Relaxed point defects in Cu2C3S3 (P-1)

Each is one defect in a periodic cell, named by the atoms that it adds and removes. Nearby atoms may have rearranged, and its site needn't be the most stable one. Unless it was free, the lattice is the bulk crystal's, which may come from another functional.

One S vacancy (C24Cu16S23), relaxed in r2SCAN:
63
Lattice="3.8097 4.6072 -7.4338 -4.7983 -3.667 -7.4015 -6.9032 8.1175 0.0733" pbc="T T T"
S -1.619 2.418 -13.274
S -7.738 7.409 -13.294
S -2.915 4.794 -11.726
S -6.643 4.871 -11.681
Cu -7.052 7.89 -11.224
Cu -2.45 2.672 -11.1
Cu -4.843 6.069 -10.955
Cu -8.587 5.834 -10.86
Cu -1.35 5.888 -10.707
S -2.143 0.537 -10.476
S -5.086 8.626 -10.501
S 0.633 3.081 -9.112
S -0.1 6.367 -8.996
S -3.211 3.048 -8.906
S -7.077 3.052 -8.942
C -6.171 0.47 -8.79
S -4.092 6.148 -8.809
C -1.376 8.79 -8.78
C -2.212 0.517 -8.721
S -7.938 6.164 -8.745
C -5.22 8.655 -8.749
C -5.81 -0.703 -8.121
C -6.672 1.578 -8.095
C -0.95 7.644 -8.113
C -5.756 9.785 -8.119
C -1.941 9.863 -8.095
C -1.786 -0.608 -8.003
C -2.751 1.61 -8.031
C -4.823 7.526 -8.024
Cu 0.038 4.627 -7.524
Cu -7.777 4.505 -7.273
Cu -3.897 4.534 -7.274
C -5.937 -0.771 -6.722
C -6.861 1.484 -6.712
C -1.141 7.531 -6.729
C -5.924 9.768 -6.723
C -2.117 9.774 -6.709
C -1.885 -0.611 -6.593
C -2.863 1.56 -6.622
C -4.988 7.511 -6.636
C -6.48 0.32 -6.036
S 0.337 3.034 -5.961
C -5.534 8.632 -6.001
C -1.709 8.615 -6.036
C -2.354 0.493 -5.878
S -7.685 2.786 -5.884
S -0.697 6.07 -5.885
S -3.719 2.847 -5.82
S -4.506 6.108 -5.721
S -8.345 6.061 -5.644
S -5.701 8.623 -4.251
Cu -2.104 0.653 -3.98
Cu -6.833 3.308 -3.9
Cu -0.07 2.349 -3.797
Cu -1.533 6.362 -3.725
Cu -3.208 2.968 -3.625
Cu -9.197 6.243 -3.589
Cu -5.401 6.445 -3.649
S -1.282 4.191 -3.141
S -5.042 4.285 -3.092
S -0.433 1.582 -1.625
S -6.21 6.695 -1.529
Cu -0.038 0.009 -0.038
